Relaxed surfaces of MnGeCo2 (P4/mmm)

Miller indices refer to the conventional cell with roughly a = 4.0 Å, c = 2.9 Å. A slab's termination, or an adsorbate's site, needn't be the most stable one. Unless it was free, the lattice is the bulk crystal's, which may come from another functional.

A (111) slab (12 Co, 6 Ge and 6 Mn atoms, net moment 34 μB), relaxed in r2SCAN:
24
Lattice="4.9427 0 0 1.7787 4.6115 0 0 0 24.4516" pbc="T T F"
Ge 1.701 1.167 7.087
Mn 4.89 3.355 7.126
Co 4.132 1.016 7.166
Co 2.435 3.49 7.166
Mn 3.167 2.173 9.148
Co 5.634 2.157 9.166
Co 4.04 4.48 9.166
Ge 6.53 4.48 9.208
Mn 1.389 0.953 11.209
Co 3.856 0.954 11.206
Co 2.278 3.254 11.206
Ge 4.744 3.255 11.211
Ge 2.969 2.037 13.241
Co 5.435 2.038 13.246
Co 3.857 4.338 13.246
Mn 6.324 4.339 13.243
Ge 1.184 0.812 15.244
Co 3.673 0.812 15.286
Co 2.079 3.135 15.286
Mn 4.546 3.119 15.303
Co 5.278 1.802 17.285
Mn 2.823 1.937 17.325
Co 3.581 4.276 17.285
Ge 6.012 4.125 17.365

A (101) slab (20 Co, 10 Ge and 10 Mn atoms, net moment 56.1 μB), relaxed in r2SCAN:
40
Lattice="4.9427 0 0 0 7.9091 0 0 0 26.1415" pbc="T T F"
Ge 1.337 5.932 7.148
Co 3.803 5.932 7.298
Mn 0.004 0.007 8.303
Mn 0.004 3.947 8.303
Co 2.454 4.032 8.367
Co 2.454 7.832 8.367
Ge 3.372 1.977 9.38
Co 0.959 1.977 9.462
Co 0.846 5.932 9.559
Ge 3.312 5.932 9.624
Mn 1.773 0.002 10.697
Co 4.248 0.021 10.692
Co 4.248 3.934 10.692
Mn 1.773 3.953 10.697
Ge 0.215 1.977 11.84
Co 2.691 1.977 11.853
Ge 0.177 5.932 11.93
Co 2.647 5.932 11.929
Co 1.086 0 13.071
Mn 3.557 0 13.071
Co 1.086 3.955 13.071
Mn 3.557 3.955 13.071
Ge 1.995 1.977 14.212
Co 4.468 1.977 14.213
Ge 1.957 5.932 14.301
Co 4.423 5.932 14.289
Mn 0.399 3.957 15.445
Co 2.867 3.975 15.449
Mn 0.399 7.907 15.445
Co 2.867 7.888 15.449
Ge 3.803 1.977 16.517
Co 1.326 1.977 16.583
Co 1.214 5.932 16.679
Ge 3.743 5.932 16.761
Co 4.661 0.077 17.775
Co 4.661 3.877 17.775
Mn 2.168 3.962 17.839
Mn 2.168 7.902 17.839
Co 3.312 1.977 18.844
Ge 0.836 1.977 18.994

A (112) slab (32 Co, 16 Ge and 16 Mn atoms, net moment 95.8 μB), relaxed in r2SCAN:
64
Lattice="5.5926 0 0 0 12.6599 0 0 0 24.7587" pbc="T T F"
Co 1.367 11.807 7.188
Co 4.226 11.807 7.188
Ge 2.796 1.211 7.702
Mn 0 1.32 7.726
Mn 0 7.717 7.824
Ge 2.796 7.773 7.842
Co 1.484 3.242 8.44
Co 4.109 3.242 8.44
Co 1.455 9.721 8.397
Co 4.137 9.721 8.397
Ge 0 5.143 9.036
Mn 2.796 5.288 9.059
Ge 0 11.552 9.189
Mn 2.796 11.599 9.186
Co 1.399 0.851 9.737
Co 4.193 0.851 9.737
Co 1.392 7.166 9.75
Co 4.2 7.166 9.75
Mn 0 2.776 10.373
Ge 2.796 2.777 10.422
Mn 0 9.106 10.394
Ge 2.796 9.09 10.43
Co 1.39 4.716 11.046
Co 4.202 4.716 11.046
Co 1.396 11.025 11.101
Co 4.196 11.025 11.101
Ge 0 0.323 11.723
Mn 2.796 0.318 11.712
Ge 0 6.627 11.727
Mn 2.796 6.63 11.727
Co 1.399 2.247 12.371
Co 4.194 2.247 12.371
Co 1.398 8.557 12.387
Co 4.195 8.557 12.387
Mn 0 4.174 13.031
Ge 2.796 4.177 13.031
Mn 0 10.486 13.046
Ge 2.796 10.481 13.036
Co 1.406 6.088 13.712
Co 4.187 6.088 13.712
Co 1.4 12.439 13.658
Co 4.192 12.439 13.658
Ge 0 1.714 14.328
Ge 0 8.027 14.337
Mn 2.796 1.698 14.365
Mn 2.796 8.028 14.386
Co 1.404 3.638 15.008
Co 4.189 3.638 15.008
Co 1.397 9.953 15.022
Co 4.196 9.953 15.022
Mn 0 11.865 15.572
Ge 2.796 11.912 15.57
Mn 0 5.516 15.7
Ge 2.796 5.661 15.723
Co 1.313 7.562 16.319
Co 4.28 7.562 16.319
Co 1.341 1.083 16.362
Co 4.251 1.083 16.362
Ge 0 3.031 16.917
Mn 2.796 3.087 16.934
Mn 2.796 9.484 17.033
Ge 0 9.593 17.057
Co 1.429 11.657 17.57
Co 4.163 11.657 17.57
